Relaxed structures: R-3m RbLaO2(0001) on F-43m BP(111)A

6 cells of RbLaO2(0001) on 8 of BP(111)A, with [1-100] along [10-1]; the film is strained by −0.7% and −0.7% in the plane and +0.6% along its normal. The learned potential PET-MAD placed the film on the substrate, for up to three pairs of terminations. DFT then relaxed up to 6 Å on each side of the interface, with the rest of the substrate held and the rest of the film rigid, and the same atoms of each slab alone.

The interface (72 B, 18 La, 36 O, 72 P and 18 Rb atoms), relaxed in r2SCAN+rVV10:
216
Lattice="6.4021 0 0 0 11.0887 0 0 0 60.48" pbc="T T F"
P 0.039 0.028 7.606
P 3.163 0.027 7.602
P 1.603 2.727 7.597
P 3.24 5.572 7.606
P 6.364 5.571 7.602
P 4.804 8.272 7.597
B 1.602 0.927 8.427
B 4.803 6.472 8.427
B 4.802 0.482 8.467
B 0.394 3.922 8.464
B 2.812 3.923 8.462
B 1.601 6.027 8.467
B 3.595 9.466 8.464
B 6.013 9.467 8.462
P 1.602 0.925 10.348
P 4.803 0.929 10.345
P 0.001 3.696 10.342
P 3.204 3.696 10.341
P 1.602 6.473 10.345
P 4.803 6.469 10.348
P 0.003 9.241 10.341
P 3.201 9.241 10.342
B 0.008 1.846 10.989
B 3.196 1.846 10.989
B 1.601 4.621 11.023
B 4.803 4.628 10.987
B 3.209 7.39 10.989
B 6.397 7.391 10.989
B 1.602 10.172 10.987
B 4.802 10.166 11.023
P 0 1.848 12.96
P 3.201 1.848 12.96
P 1.601 4.62 12.96
P 4.802 4.62 12.96
P 0 7.393 12.96
P 3.201 7.393 12.96
P 1.601 10.165 12.96
P 4.802 10.165 12.96
B 0 0 13.613
B 3.201 0 13.613
B 1.601 2.772 13.613
B 4.802 2.772 13.613
B 0 5.544 13.613
B 3.201 5.544 13.613
B 1.601 8.316 13.613
B 4.802 8.316 13.613
P 0 0 15.573
P 3.201 0 15.573
P 1.601 2.772 15.573
P 4.802 2.772 15.573
P 0 5.544 15.573
P 3.201 5.544 15.573
P 1.601 8.316 15.573
P 4.802 8.316 15.573
B 1.601 0.924 16.227
B 4.802 0.924 16.227
B 0 3.696 16.227
B 3.201 3.696 16.227
B 1.601 6.468 16.227
B 4.802 6.468 16.227
B 0 9.241 16.227
B 3.201 9.241 16.227
P 1.601 0.924 18.187
P 4.802 0.924 18.187
P 0 3.696 18.187
P 3.201 3.696 18.187
P 1.601 6.468 18.187
P 4.802 6.468 18.187
P 0 9.241 18.187
P 3.201 9.241 18.187
B 0 1.848 18.84
B 3.201 1.848 18.84
B 1.601 4.62 18.84
B 4.802 4.62 18.84
B 0 7.393 18.84
B 3.201 7.393 18.84
B 1.601 10.165 18.84
B 4.802 10.165 18.84
P 0 1.848 20.801
P 3.201 1.848 20.801
P 1.601 4.62 20.801
P 4.802 4.62 20.801
P 0 7.393 20.801
P 3.201 7.393 20.801
P 1.601 10.165 20.801
P 4.802 10.165 20.801
B 0 0 21.454
B 3.201 0 21.454
B 1.601 2.772 21.454
B 4.802 2.772 21.454
B 0 5.544 21.454
B 3.201 5.544 21.454
B 1.601 8.316 21.454
B 4.802 8.316 21.454
P 0 0 23.414
P 3.201 0 23.414
P 1.601 2.772 23.414
P 4.802 2.772 23.414
P 0 5.544 23.414
P 3.201 5.544 23.414
P 1.601 8.316 23.414
P 4.802 8.316 23.414
B 1.601 0.924 24.068
B 4.802 0.924 24.068
B 0 3.696 24.068
B 3.201 3.696 24.068
B 1.601 6.468 24.068
B 4.802 6.468 24.068
B 0 9.241 24.068
B 3.201 9.241 24.068
P 4.802 0.947 26.016
P 0.022 3.685 26.025
P 3.179 3.685 26.025
P 4.802 6.489 26.015
P 0.022 9.229 26.023
P 3.179 9.229 26.023
P 1.601 0.929 26.094
P 1.601 6.472 26.09
B 4.802 4.621 26.467
B 4.801 10.168 26.462
B 3.21 1.849 26.749
B 3.21 7.392 26.743
B 6.394 7.392 26.744
B 1.601 10.168 26.747
B 6.393 1.848 26.75
B 1.6 4.625 26.751
P 4.801 4.621 28.312
P 4.803 10.164 28.305
P 3.27 1.836 28.842
P 6.336 1.837 28.843
P 1.602 4.612 28.823
P 3.269 7.381 28.829
P 6.338 7.381 28.829
P 1.603 10.155 28.819
B 1.602 2.714 29.082
B 1.603 8.258 29.073
B 4.802 3.001 29.317
B 3.386 5.444 29.311
B 6.219 5.444 29.31
B 4.805 8.537 29.297
B 3.388 10.979 29.311
B 6.22 10.979 29.309
P 4.808 4.656 30.71
P 4.816 10.141 30.698
Rb 4.132 7.141 33.777
Rb 4.073 3.413 33.857
Rb 4.035 10.873 33.898
O 5.215 5.292 35.642
O 5.206 1.599 35.682
O 5.21 8.991 35.65
O 2.222 3.432 35.842
O 2.237 7.145 35.798
O 2.21 10.848 35.866
La 0.022 7.141 36.738
La 0.015 3.447 36.761
La 0.011 10.837 36.769
La 3.195 1.601 37.038
La 3.202 5.298 36.986
La 3.2 8.982 37
O 1.007 5.303 38.05
O 0.994 1.602 38.081
O 4.332 7.138 38.143
O 1.003 8.976 38.058
O 4.329 3.458 38.161
O 4.327 10.829 38.167
Rb 5.34 1.597 40.145
Rb 2.139 3.445 40.145
Rb 5.34 5.293 40.145
Rb 2.139 7.142 40.145
Rb 5.34 8.99 40.145
Rb 2.139 10.838 40.145
O 3.206 1.598 42.204
O 0.005 3.446 42.204
O 3.206 5.294 42.204
O 0.005 7.142 42.204
O 3.206 8.99 42.204
O 0.005 10.838 42.204
La 1.072 1.597 43.409
La 4.273 3.445 43.409
La 1.072 5.293 43.409
La 4.273 7.142 43.409
La 1.072 8.99 43.409
La 4.273 10.838 43.409
O 5.34 1.597 44.615
O 2.139 3.445 44.615
O 5.34 5.293 44.615
O 2.139 7.141 44.615
O 5.34 8.989 44.615
O 2.139 10.838 44.615
Rb 3.206 1.597 46.673
Rb 0.005 3.445 46.673
Rb 3.206 5.293 46.673
Rb 0.005 7.142 46.673
Rb 3.206 8.99 46.673
Rb 0.005 10.838 46.673
O 4.221 3.441 48.647
O 4.221 7.137 48.647
O 4.221 10.833 48.647
O 1.141 1.591 48.731
O 1.141 5.287 48.731
O 1.141 8.984 48.731
La 5.351 1.592 49.8
La 5.351 5.289 49.8
La 5.351 8.985 49.8
La 2.131 3.441 50.038
La 2.131 7.137 50.038
La 2.131 10.833 50.038
O 6.339 3.439 50.982
O 6.339 7.135 50.982
O 6.339 10.831 50.982
O 3.329 1.593 51.17
O 3.329 5.289 51.17
O 3.329 8.985 51.17
Rb 4.483 3.445 52.947
Rb 4.483 7.141 52.947
Rb 4.483 10.837 52.947

The strained slab of R-3m RbLaO2(0001) alone (18 La, 36 O and 18 Rb atoms), relaxed in r2SCAN+rVV10:
72
Lattice="6.4021 0 0 0 11.0887 0 0 0 33.6" pbc="T T F"
Rb 4.062 3.442 7.32
Rb 4.061 7.138 7.32
Rb 4.061 10.834 7.32
O 5.193 1.593 8.985
O 5.193 5.29 8.985
O 5.193 8.986 8.985
O 2.224 3.442 9.199
O 2.223 7.138 9.2
O 2.223 10.834 9.2
La 0.018 3.442 10.15
La 0.018 7.138 10.15
La 0.018 10.834 10.15
La 3.197 1.593 10.415
La 3.197 5.29 10.415
La 3.197 8.986 10.415
O 0.991 1.593 11.431
O 0.991 5.289 11.431
O 0.991 8.986 11.431
O 4.342 3.441 11.527
O 4.342 7.138 11.527
O 4.342 10.834 11.527
Rb 5.346 1.593 13.539
Rb 2.145 3.441 13.539
Rb 5.346 5.289 13.539
Rb 2.145 7.137 13.539
Rb 5.346 8.986 13.539
Rb 2.145 10.834 13.539
O 3.212 1.593 15.597
O 0.011 3.442 15.597
O 3.212 5.29 15.597
O 0.011 7.138 15.597
O 3.212 8.986 15.597
O 0.011 10.834 15.597
La 1.078 1.593 16.803
La 4.279 3.441 16.803
La 1.078 5.289 16.803
La 4.279 7.137 16.803
La 1.078 8.986 16.803
La 4.279 10.834 16.803
O 5.346 1.593 18.009
O 2.145 3.441 18.009
O 5.346 5.289 18.009
O 2.145 7.137 18.009
O 5.346 8.985 18.009
O 2.145 10.833 18.009
Rb 3.212 1.593 20.067
Rb 0.011 3.441 20.067
Rb 3.212 5.289 20.067
Rb 0.011 7.137 20.067
Rb 3.212 8.986 20.067
Rb 0.011 10.834 20.067
O 4.226 3.436 22.041
O 4.226 7.133 22.041
O 4.226 10.829 22.041
O 1.147 1.587 22.125
O 1.147 5.283 22.125
O 1.147 8.979 22.125
La 5.357 1.588 23.194
La 5.357 5.284 23.194
La 5.357 8.981 23.194
La 2.136 3.437 23.431
La 2.136 7.133 23.431
La 2.136 10.829 23.431
O 6.344 3.435 24.376
O 6.344 7.131 24.376
O 6.344 10.827 24.376
O 3.334 1.589 24.563
O 3.334 5.285 24.563
O 3.334 8.981 24.563
Rb 4.489 3.441 26.341
Rb 4.489 7.137 26.341
Rb 4.489 10.833 26.341

The interface (72 B, 18 La, 36 O, 72 P and 18 Rb atoms), relaxed in r2SCAN+rVV10:
216
Lattice="6.4021 0 0 0 11.0887 0 0 0 57.6" pbc="T T F"
B 1.61 0.911 6.705
B 4.811 6.455 6.705
P 4.811 2.786 7.308
P 1.61 8.331 7.308
P 0.058 0.032 7.506
P 3.149 0.051 7.526
P 1.616 2.717 7.501
P 3.259 5.576 7.506
P 6.35 5.596 7.526
P 4.817 8.261 7.501
B 4.801 1.017 8.072
B 3.273 3.666 8.084
B 6.343 3.663 8.069
B 1.6 6.561 8.072
B 0.072 9.21 8.084
B 3.141 9.207 8.069
B 1.589 0.945 8.46
B 4.79 6.489 8.46
P 4.814 0.921 10.101
P 0.001 3.687 10.092
P 3.205 3.694 10.1
P 1.613 6.465 10.101
P 0.004 9.238 10.1
P 3.202 9.231 10.092
P 1.611 0.925 10.29
P 4.812 6.47 10.29
B 3.219 1.847 10.795
B 6.388 1.848 10.801
B 1.602 4.621 10.756
B 4.801 4.602 10.795
B 0.018 7.391 10.795
B 3.187 7.393 10.801
B 1.599 10.146 10.795
B 4.803 10.165 10.756
P 0 1.848 12.749
P 3.201 1.848 12.749
P 1.601 4.62 12.749
P 4.802 4.62 12.749
P 0 7.393 12.749
P 3.201 7.393 12.749
P 1.601 10.165 12.749
P 4.802 10.165 12.749
B 0 0 13.403
B 3.201 0 13.403
B 1.601 2.772 13.403
B 4.802 2.772 13.403
B 0 5.544 13.403
B 3.201 5.544 13.403
B 1.601 8.316 13.403
B 4.802 8.316 13.403
P 0 0 15.363
P 3.201 0 15.363
P 1.601 2.772 15.363
P 4.802 2.772 15.363
P 0 5.544 15.363
P 3.201 5.544 15.363
P 1.601 8.316 15.363
P 4.802 8.316 15.363
B 1.601 0.924 16.017
B 4.802 0.924 16.017
B 0 3.696 16.017
B 3.201 3.696 16.017
B 1.601 6.468 16.017
B 4.802 6.468 16.017
B 0 9.241 16.017
B 3.201 9.241 16.017
P 1.601 0.924 17.977
P 4.802 0.924 17.977
P 0 3.696 17.977
P 3.201 3.696 17.977
P 1.601 6.468 17.977
P 4.802 6.468 17.977
P 0 9.241 17.977
P 3.201 9.241 17.977
B 0 1.848 18.63
B 3.201 1.848 18.63
B 1.601 4.62 18.63
B 4.802 4.62 18.63
B 0 7.393 18.63
B 3.201 7.393 18.63
B 1.601 10.165 18.63
B 4.802 10.165 18.63
P 0 1.848 20.59
P 3.201 1.848 20.59
P 1.601 4.62 20.59
P 4.802 4.62 20.59
P 0 7.393 20.59
P 3.201 7.393 20.59
P 1.601 10.165 20.59
P 4.802 10.165 20.59
B 0 0 21.244
B 3.201 0 21.244
B 1.601 2.772 21.244
B 4.802 2.772 21.244
B 0 5.544 21.244
B 3.201 5.544 21.244
B 1.601 8.316 21.244
B 4.802 8.316 21.244
P 0 0 23.204
P 3.201 0 23.204
P 1.601 2.772 23.204
P 4.802 2.772 23.204
P 0 5.544 23.204
P 3.201 5.544 23.204
P 1.601 8.316 23.204
P 4.802 8.316 23.204
B 1.601 0.924 23.857
B 4.802 0.924 23.857
B 0 3.696 23.857
B 3.201 3.696 23.857
B 1.601 6.468 23.857
B 4.802 6.468 23.857
B 0 9.241 23.857
B 3.201 9.241 23.857
P 1.588 0.916 25.816
P 4.814 0.916 25.816
P 3.201 3.709 25.816
P 1.611 6.462 25.82
P 4.791 6.462 25.82
P 0 9.252 25.82
P 0 3.697 25.855
P 3.201 9.24 25.856
B 3.201 1.847 26.38
B 0 7.391 26.397
B 0 1.829 26.499
B 1.617 4.629 26.498
B 4.785 4.629 26.497
B 3.201 7.373 26.499
B 1.584 10.173 26.498
B 4.817 10.173 26.498
P 3.201 1.844 28.376
P 6.401 7.396 28.409
P 1.675 4.659 28.548
P 4.726 4.659 28.547
P 1.518 10.217 28.546
P 4.884 10.218 28.547
P 0 1.743 28.55
P 3.201 7.304 28.551
B 1.544 2.795 28.676
B 4.858 2.796 28.676
B 0 5.483 28.687
B 1.65 8.353 28.683
B 4.751 8.354 28.685
B 3.201 11.029 28.681
Rb 3.216 5.465 31.773
Rb 3.194 9.17 31.827
Rb 3.216 1.75 31.856
O 4.341 3.603 33.597
O 4.34 7.311 33.593
O 4.334 11.002 33.613
O 1.356 1.755 33.796
O 1.355 5.456 33.775
O 1.357 9.158 33.794
La 5.551 1.76 34.723
La 5.549 5.456 34.701
La 5.549 9.152 34.713
La 2.329 3.613 34.963
La 2.331 7.301 34.959
La 2.328 10.999 34.986
O 0.13 3.612 36.012
O 0.129 7.301 36.008
O 0.126 11 36.024
O 3.463 1.765 36.116
O 3.463 5.456 36.105
O 3.464 9.146 36.114
Rb 1.271 1.76 38.102
Rb 4.472 3.608 38.102
Rb 1.271 5.456 38.102
Rb 4.472 7.304 38.102
Rb 1.271 9.152 38.102
Rb 4.472 11 38.102
O 5.539 1.76 40.161
O 2.338 3.608 40.161
O 5.539 5.456 40.161
O 2.338 7.304 40.161
O 5.539 9.152 40.161
O 2.338 11 40.161
La 3.405 1.76 41.366
La 0.204 3.608 41.366
La 3.405 5.456 41.366
La 0.204 7.304 41.366
La 3.405 9.152 41.366
La 0.204 11 41.366
O 1.271 1.759 42.572
O 4.472 3.607 42.572
O 1.271 5.455 42.572
O 4.472 7.304 42.572
O 1.271 9.152 42.572
O 4.472 11 42.572
Rb 5.539 1.76 44.63
Rb 2.338 3.608 44.63
Rb 5.539 5.456 44.63
Rb 2.338 7.304 44.63
Rb 5.539 9.152 44.63
Rb 2.338 11 44.63
O 3.352 1.755 46.605
O 3.352 5.451 46.605
O 3.352 9.147 46.605
O 0.273 3.602 46.688
O 0.273 7.298 46.688
O 0.273 10.994 46.688
La 4.483 3.603 47.757
La 4.483 7.299 47.757
La 4.483 10.995 47.757
La 1.262 1.755 47.995
La 1.262 5.451 47.995
La 1.262 9.147 47.995
O 5.47 1.753 48.939
O 5.47 5.449 48.939
O 5.47 9.146 48.939
O 2.461 3.603 49.127
O 2.461 7.299 49.127
O 2.461 10.996 49.127
Rb 3.615 1.759 50.904
Rb 3.615 5.455 50.904
Rb 3.615 9.151 50.904
